Relaxed structures: P-4m2 InGaAs2(100) [zincblende (110)] on Cmcm MgTi2O5(001)

3 cells of InGaAs2(100) on 4 of MgTi2O5(001), with [011] along [100]; the film is strained by +3.4% and −4.6% in the plane and +0.5% along its normal. The learned potential PET-MAD placed the film on the substrate, for up to three pairs of terminations. DFT then relaxed up to 6 Å on each side of the interface, with the rest of the substrate held and the rest of the film rigid, and the same atoms of each slab alone.

The interface (36 As, 18 Ga, 18 In, 16 Mg, 80 O and 32 Ti atoms), relaxed in r2SCAN+rVV10:
200
Lattice="-7.4632 0 0 0 -9.7051 0 0 0 57.6" pbc="T T F"
O -5.596 -7.079 7.029
O -1.865 -7.079 7.029
O -7.462 -2.227 7.029
O -3.73 -2.227 7.029
Mg -3.732 -7.682 7.154
Mg 0 -7.682 7.154
Mg -5.598 -2.83 7.154
Mg -1.866 -2.83 7.154
O -3.733 -9.27 8.245
O -0.001 -9.27 8.245
O -5.599 -4.418 8.245
O -1.867 -4.418 8.245
Ti -5.598 -6.167 8.723
Ti -1.867 -6.167 8.723
Ti -3.733 -1.315 8.723
Ti -0.001 -1.315 8.723
O -3.733 -6.632 8.88
O -0.002 -6.632 8.88
O -5.599 -1.78 8.88
O -1.867 -1.78 8.88
Ti -7.461 -8.443 10.123
Ti -3.729 -8.443 10.123
O -5.598 -7.927 10.056
O -1.866 -7.927 10.056
Ti -5.595 -3.59 10.123
Ti -1.863 -3.59 10.123
O -3.732 -3.074 10.056
O -0.001 -3.074 10.056
O -5.597 -5.306 10.568
O -1.865 -5.306 10.568
O -3.731 -0.453 10.568
O 0.001 -0.453 10.568
O -3.732 -7.589 11.928
O 0 -7.589 11.928
Mg -5.597 -6.76 11.928
Mg -1.866 -6.76 11.928
O -5.597 -2.737 11.928
O -1.866 -2.737 11.928
Mg -3.732 -1.907 11.928
Mg 0 -1.907 11.928
O -5.597 -5.309 13.288
O -1.866 -5.309 13.288
O -3.732 -0.456 13.288
O 0 -0.456 13.288
Ti -3.732 -8.412 13.754
Ti 0 -8.412 13.754
O -5.597 -7.897 13.798
O -1.866 -7.897 13.798
Ti -5.597 -3.56 13.754
Ti -1.866 -3.56 13.754
O -3.732 -3.044 13.798
O 0 -3.044 13.798
O -3.732 -6.661 15.043
O 0 -6.661 15.043
O -5.597 -1.808 15.043
O -1.866 -1.808 15.043
Ti -5.597 -6.145 15.087
Ti -1.866 -6.145 15.087
Ti -3.732 -1.293 15.087
Ti 0 -1.293 15.087
O -3.732 -9.249 15.553
O 0 -9.249 15.553
O -5.597 -4.396 15.553
O -1.866 -4.396 15.553
Mg -3.732 -7.798 16.912
Mg 0 -7.798 16.912
O -5.597 -6.968 16.912
O -1.866 -6.968 16.912
Mg -5.597 -2.945 16.912
Mg -1.866 -2.945 16.912
O -3.732 -2.116 16.912
O 0 -2.116 16.912
O -3.732 -9.249 18.272
O 0 -9.249 18.272
O -5.597 -4.396 18.272
O -1.866 -4.396 18.272
Ti -5.597 -6.145 18.738
Ti -1.866 -6.145 18.738
Ti -3.732 -1.293 18.738
Ti 0 -1.293 18.738
O -3.732 -6.661 18.782
O 0 -6.661 18.782
O -5.597 -1.808 18.782
O -1.866 -1.808 18.782
O -5.597 -7.897 20.027
O -1.866 -7.897 20.027
O -3.732 -3.044 20.027
O 0 -3.044 20.027
Ti -3.732 -8.412 20.071
Ti 0 -8.412 20.071
Ti -5.597 -3.56 20.071
Ti -1.866 -3.56 20.071
O -5.597 -5.309 20.537
O -1.866 -5.309 20.537
O -3.732 -0.456 20.537
O 0 -0.456 20.537
O -1.895 -2.725 21.849
O -7.446 -7.636 21.892
O -3.755 -7.593 21.892
Mg -1.812 -6.816 21.857
Mg -5.659 -6.736 21.949
O -5.564 -2.66 21.878
Mg -0.067 -1.903 21.871
Mg -3.661 -1.792 22.012
O -2.024 -5.434 23.201
O -7.393 -0.559 23.302
O -5.594 -5.278 23.549
Ti -3.71 -8.392 23.607
Ti -5.621 -3.432 23.569
O -0.024 -3.174 23.616
O -3.753 -0.452 23.587
O -1.827 -8.058 23.702
Ti -1.877 -3.706 23.732
O -5.627 -8.031 23.76
O -3.73 -3.141 23.767
Ti -0.012 -8.573 23.88
O -3.687 -6.969 24.938
O -5.632 -2.092 24.915
O -1.867 -1.853 24.883
O -0.036 -6.84 25.027
Ti -5.596 -6.429 25.028
Ti -1.827 -6.265 24.987
Ti -0.08 -1.545 25.04
Ti -3.758 -1.753 25.294
O -1.662 -4.48 25.371
O -0.031 -9.501 25.667
O -5.43 -5.737 26.595
O -3.544 -2.748 26.676
As -4.64 -9.287 27.206
As -7.43 -2.777 27.355
As -2.28 -6.052 27.606
Ga -6.959 -0.319 27.636
Ga -2.285 -3.603 27.817
Ga -4.551 -6.836 27.893
In -5.963 -3.513 29.461
In -3.441 -0.285 29.467
As -0.848 -9.361 29.591
In -0.911 -6.799 29.665
As -5.861 -6.096 29.785
As -3.44 -2.837 29.808
As -4.773 -9.239 31.64
As -7.288 -2.79 31.649
As -2.317 -5.996 31.716
Ga -7.161 -0.359 31.695
Ga -4.67 -6.818 31.778
Ga -2.196 -3.569 31.765
As -0.87 -9.339 33.782
In -0.94 -6.771 33.783
As -5.845 -6.104 33.782
In -5.915 -3.536 33.783
As -3.357 -2.869 33.782
In -3.428 -0.3 33.783
As -4.806 -9.221 35.857
Ga -4.688 -6.802 35.857
As -2.318 -5.986 35.857
Ga -2.2 -3.567 35.857
As -7.294 -2.751 35.857
Ga -7.176 -0.332 35.857
As -0.87 -9.339 37.931
In -0.94 -6.771 37.932
As -5.845 -6.104 37.931
In -5.915 -3.536 37.932
As -3.357 -2.869 37.931
In -3.428 -0.3 37.932
As -4.806 -9.221 40.007
Ga -4.688 -6.802 40.006
As -2.318 -5.986 40.007
Ga -2.2 -3.567 40.006
As -7.294 -2.751 40.007
Ga -7.176 -0.332 40.006
As -0.87 -9.339 42.08
In -0.94 -6.771 42.081
As -5.845 -6.104 42.08
In -5.915 -3.536 42.081
As -3.357 -2.869 42.08
In -3.428 -0.3 42.081
As -4.806 -9.221 44.156
Ga -4.688 -6.802 44.155
As -2.318 -5.986 44.156
Ga -2.2 -3.567 44.155
As -7.294 -2.751 44.156
Ga -7.176 -0.332 44.155
As -0.835 -9.33 46.236
In -0.912 -6.75 46.21
As -5.81 -6.095 46.236
In -5.888 -3.515 46.21
As -3.323 -2.86 46.236
In -3.4 -0.28 46.21
As -4.814 -9.245 48.311
As -2.326 -6.009 48.311
As -7.302 -2.774 48.311
Ga -4.709 -6.822 48.358
Ga -2.222 -3.587 48.358
Ga -7.197 -0.352 48.358
In -0.573 -7.013 49.924
In -5.549 -3.778 49.924
In -3.061 -0.543 49.924
As -0.681 -9.49 50.569
As -5.657 -6.255 50.569
As -3.169 -3.02 50.569

The strained slab of P-4m2 InGaAs2(100) [zincblende (110)] alone (36 As, 18 Ga and 18 In atoms), relaxed in r2SCAN+rVV10:
72
Lattice="-7.4632 0 0 0 -9.7051 0 0 0 38.4" pbc="T T F"
As -4.728 -9.309 7.543
As -2.24 -6.074 7.543
As -7.215 -2.839 7.543
Ga -4.369 -7.04 8.334
Ga -1.881 -3.805 8.333
Ga -6.856 -0.57 8.333
In -0.974 -6.752 9.783
In -5.949 -3.517 9.783
In -3.461 -0.282 9.783
As -0.898 -9.327 9.991
As -5.874 -6.091 9.991
As -3.386 -2.857 9.991
As -4.79 -9.242 11.957
Ga -4.682 -6.81 12.037
As -2.303 -6.007 11.957
Ga -2.195 -3.575 12.037
As -7.278 -2.772 11.957
Ga -7.17 -0.34 12.037
As -0.875 -9.33 14.074
In -0.945 -6.762 14.074
As -5.85 -6.095 14.074
In -5.92 -3.527 14.074
As -3.362 -2.86 14.074
In -3.432 -0.292 14.074
As -4.811 -9.212 16.149
Ga -4.692 -6.794 16.149
As -2.323 -5.977 16.149
Ga -2.205 -3.559 16.149
As -7.299 -2.742 16.149
Ga -7.18 -0.324 16.149
As -0.875 -9.33 18.223
In -0.945 -6.762 18.223
As -5.85 -6.095 18.223
In -5.92 -3.527 18.223
As -3.362 -2.86 18.223
In -3.432 -0.292 18.223
As -4.811 -9.212 20.298
Ga -4.692 -6.794 20.298
As -2.323 -5.977 20.298
Ga -2.205 -3.559 20.298
As -7.299 -2.742 20.298
Ga -7.18 -0.324 20.298
As -0.875 -9.33 22.372
In -0.945 -6.762 22.372
As -5.85 -6.095 22.372
In -5.92 -3.527 22.372
As -3.362 -2.86 22.372
In -3.432 -0.292 22.372
As -4.811 -9.212 24.447
Ga -4.692 -6.794 24.447
As -2.323 -5.977 24.447
Ga -2.205 -3.559 24.447
As -7.299 -2.742 24.447
Ga -7.18 -0.324 24.447
As -0.84 -9.321 26.528
In -0.917 -6.741 26.502
As -5.815 -6.086 26.528
In -5.892 -3.506 26.502
As -3.327 -2.851 26.528
In -3.405 -0.271 26.502
As -4.819 -9.236 28.602
Ga -4.714 -6.814 28.649
As -2.331 -6.001 28.602
Ga -2.226 -3.578 28.649
As -7.306 -2.766 28.602
Ga -7.202 -0.343 28.649
In -0.578 -7.004 30.215
In -5.553 -3.769 30.215
In -3.066 -0.534 30.215
As -0.686 -9.481 30.861
As -5.661 -6.246 30.861
As -3.174 -3.011 30.861

The strained slab of P-4m2 InGaAs2(100) [zincblende (110)] alone (36 As, 18 Ga and 18 In atoms), relaxed in r2SCAN+rVV10:
72
Lattice="-7.4632 0 0 0 -9.7051 0 0 0 38.4" pbc="T T F"
As -5.207 -6.674 7.544
As -2.72 -3.44 7.545
As -0.232 -0.205 7.545
In -0.129 -7.432 8.177
In -5.106 -4.196 8.178
In -2.617 -0.962 8.178
Ga -4.261 -7.236 9.749
Ga -1.774 -4 9.75
Ga -6.749 -0.766 9.75
As -4.364 -9.667 9.801
As -1.875 -6.432 9.8
As -6.852 -3.197 9.801
In -0.46 -7.183 11.892
As -5.355 -6.531 11.873
In -5.435 -3.948 11.892
As -2.868 -3.296 11.873
In -2.948 -0.713 11.892
As -0.38 -0.061 11.873
As -4.348 -9.651 13.954
Ga -4.23 -7.232 13.954
As -1.86 -6.416 13.954
Ga -1.742 -3.997 13.954
As -6.836 -3.181 13.954
Ga -6.718 -0.762 13.954
In -0.482 -7.201 16.028
As -5.387 -6.534 16.028
In -5.457 -3.966 16.028
As -2.9 -3.299 16.028
In -2.97 -0.731 16.028
As -0.412 -0.064 16.028
As -4.348 -9.651 18.103
Ga -4.23 -7.232 18.103
As -1.86 -6.416 18.103
Ga -1.742 -3.997 18.103
As -6.836 -3.181 18.103
Ga -6.718 -0.762 18.103
In -0.482 -7.201 20.177
As -5.387 -6.534 20.177
In -5.457 -3.966 20.177
As -2.9 -3.299 20.177
In -2.97 -0.731 20.177
As -0.412 -0.064 20.177
As -4.348 -9.651 22.252
Ga -4.23 -7.232 22.252
As -1.86 -6.416 22.252
Ga -1.742 -3.997 22.252
As -6.836 -3.181 22.252
Ga -6.718 -0.762 22.252
In -0.482 -7.201 24.326
As -5.387 -6.534 24.326
In -5.457 -3.966 24.326
As -2.9 -3.299 24.326
In -2.97 -0.731 24.326
As -0.412 -0.064 24.326
As -4.325 -9.683 26.437
Ga -4.217 -7.252 26.368
As -1.837 -6.448 26.437
Ga -1.729 -4.017 26.368
As -6.813 -3.213 26.437
Ga -6.705 -0.782 26.368
As -5.405 -6.536 28.416
As -2.917 -3.301 28.416
As -0.43 -0.066 28.416
In -0.513 -7.198 28.619
In -5.489 -3.963 28.619
In -3.001 -0.728 28.619
Ga -3.907 -7.477 30.082
Ga -1.419 -4.242 30.082
Ga -6.395 -1.007 30.082
As -1.778 -6.517 30.863
As -6.753 -3.282 30.863
As -4.266 -0.046 30.863

The interface (36 As, 18 Ga, 18 In, 16 Mg, 80 O and 32 Ti atoms), relaxed in r2SCAN+rVV10:
200
Lattice="-7.4632 0 0 0 -9.7051 0 0 0 57.6" pbc="T T F"
O -5.598 -5.278 6.731
O -1.867 -5.278 6.731
O -3.732 -0.426 6.731
O -0.001 -0.426 6.731
O -5.597 -7.934 7.21
O -1.866 -7.934 7.21
O -3.731 -3.081 7.21
O 0 -3.081 7.21
Ti -3.733 -8.485 7.38
Ti -0.002 -8.485 7.38
Ti -5.599 -3.632 7.38
Ti -1.867 -3.632 7.38
Ti -5.599 -6.224 8.393
Ti -1.867 -6.224 8.393
Ti -3.733 -1.372 8.393
Ti -0.001 -1.372 8.393
O -3.732 -6.674 8.471
O 0 -6.674 8.471
O -5.598 -1.822 8.471
O -1.866 -1.822 8.471
O -3.733 -9.278 9.018
O -0.001 -9.278 9.018
O -5.599 -4.426 9.018
O -1.867 -4.426 9.018
O -5.597 -6.962 10.325
O -1.865 -6.962 10.325
O -3.731 -2.109 10.325
O 0 -2.109 10.325
Mg -3.732 -7.776 10.377
Mg 0 -7.776 10.377
Mg -5.598 -2.924 10.377
Mg -1.866 -2.924 10.377
O -3.732 -9.249 11.701
O 0 -9.249 11.701
O -5.597 -4.396 11.701
O -1.866 -4.396 11.701
O -3.732 -6.661 12.211
O 0 -6.661 12.211
Ti -5.597 -6.145 12.167
Ti -1.866 -6.145 12.167
O -5.597 -1.808 12.211
O -1.866 -1.808 12.211
Ti -3.732 -1.293 12.167
Ti 0 -1.293 12.167
Ti -3.732 -8.412 13.5
Ti 0 -8.412 13.5
O -5.597 -7.897 13.456
O -1.866 -7.897 13.456
Ti -5.597 -3.56 13.5
Ti -1.866 -3.56 13.5
O -3.732 -3.044 13.456
O 0 -3.044 13.456
O -5.597 -5.309 13.966
O -1.866 -5.309 13.966
O -3.732 -0.456 13.966
O 0 -0.456 13.966
O -3.732 -7.589 15.325
O 0 -7.589 15.325
Mg -5.597 -6.76 15.325
Mg -1.866 -6.76 15.325
O -5.597 -2.737 15.325
O -1.866 -2.737 15.325
Mg -3.732 -1.907 15.325
Mg 0 -1.907 15.325
O -5.597 -5.309 16.685
O -1.866 -5.309 16.685
O -3.732 -0.456 16.685
O 0 -0.456 16.685
Ti -3.732 -8.412 17.151
Ti 0 -8.412 17.151
O -5.597 -7.897 17.195
O -1.866 -7.897 17.195
Ti -5.597 -3.56 17.151
Ti -1.866 -3.56 17.151
O -3.732 -3.044 17.195
O 0 -3.044 17.195
O -3.732 -6.661 18.44
O 0 -6.661 18.44
O -5.597 -1.808 18.44
O -1.866 -1.808 18.44
Ti -5.597 -6.145 18.484
Ti -1.866 -6.145 18.484
Ti -3.732 -1.293 18.484
Ti 0 -1.293 18.484
O -3.732 -9.249 18.95
O 0 -9.249 18.95
O -5.597 -4.396 18.95
O -1.866 -4.396 18.95
Mg -7.434 -7.818 20.328
Mg -3.753 -7.806 20.316
O -1.86 -6.988 20.315
O -5.596 -6.947 20.309
Mg -5.603 -2.956 20.335
Mg -1.869 -2.91 20.28
O -7.455 -2.102 20.32
O -3.75 -2.105 20.316
O -1.869 -4.437 21.605
O -7.431 -9.28 21.686
O -3.755 -9.275 21.653
O -5.602 -4.399 21.703
Ti -1.851 -6.253 22.122
Ti -5.596 -6.112 22.146
O -1.874 -1.802 22.143
Ti -3.743 -1.26 22.144
O -3.733 -6.653 22.169
O -7.45 -6.648 22.17
Ti -0.006 -1.268 22.161
O -5.61 -1.829 22.256
Ti -1.889 -3.645 23.245
O -1.844 -7.893 23.319
O -5.601 -7.934 23.38
Ti -3.723 -8.36 23.517
O -3.663 -3.062 23.491
O -0.111 -3.062 23.541
Ti -7.457 -8.399 23.562
Ti -5.62 -3.515 23.589
O -1.853 -5.3 23.935
O -5.617 -5.296 24.019
O -0.067 -0.453 24.016
O -3.687 -0.42 23.98
O -3.692 -7.42 25.101
O -0.001 -7.51 25.206
Mg -5.591 -6.888 25.153
Mg -1.837 -6.76 25.241
O -5.59 -2.596 25.152
Mg -3.759 -1.915 25.203
Mg -0.063 -1.962 25.278
O -2.017 -2.356 25.946
As -4.764 -8.587 27.63
As -2.196 -5.393 27.618
Ga -1.869 -2.921 27.722
As -7.06 -2.017 27.887
Ga -4.311 -6.321 28.386
Ga -6.872 -9.438 28.499
In -3.425 -9.303 29.844
In -0.912 -5.948 29.839
As -3.177 -2.162 29.801
As -5.796 -5.349 30.026
In -5.706 -2.772 29.951
As -0.911 -8.508 30.109
As -4.732 -8.508 31.991
As -2.241 -5.222 31.99
Ga -2.128 -2.789 31.976
As -7.192 -2.028 31.995
Ga -7.101 -9.31 32.071
Ga -4.602 -6.078 32.06
In -3.348 -9.245 34.09
As -0.79 -8.579 34.089
In -0.86 -6.01 34.09
As -5.765 -5.344 34.089
In -5.835 -2.775 34.09
As -3.278 -2.109 34.089
Ga -7.096 -9.277 36.164
As -4.726 -8.461 36.164
Ga -4.608 -6.042 36.164
As -2.239 -5.226 36.164
Ga -2.12 -2.807 36.164
As -7.214 -1.991 36.164
In -3.348 -9.245 38.239
As -0.79 -8.579 38.238
In -0.86 -6.01 38.239
As -5.765 -5.344 38.238
In -5.835 -2.775 38.239
As -3.278 -2.109 38.238
Ga -7.096 -9.277 40.313
As -4.726 -8.461 40.314
Ga -4.608 -6.042 40.313
As -2.239 -5.226 40.314
Ga -2.12 -2.807 40.313
As -7.214 -1.991 40.314
In -3.348 -9.245 42.388
As -0.79 -8.579 42.387
In -0.86 -6.01 42.388
As -5.765 -5.344 42.387
In -5.835 -2.775 42.388
As -3.278 -2.109 42.387
Ga -7.096 -9.277 44.462
As -4.726 -8.461 44.463
Ga -4.608 -6.042 44.462
As -2.239 -5.226 44.463
Ga -2.12 -2.807 44.462
As -7.214 -1.991 44.463
In -3.32 -9.225 46.517
As -0.755 -8.57 46.543
In -0.832 -5.99 46.517
As -5.73 -5.335 46.543
In -5.808 -2.755 46.517
As -3.243 -2.1 46.543
As -4.734 -8.484 48.618
As -2.246 -5.249 48.618
As -7.222 -2.014 48.618
Ga -7.117 -9.297 48.665
Ga -4.629 -6.062 48.665
Ga -2.142 -2.827 48.665
In -2.981 -9.488 50.231
In -0.493 -6.253 50.231
In -5.469 -3.018 50.231
As -0.601 -8.73 50.876
As -5.577 -5.495 50.876
As -3.089 -2.26 50.876
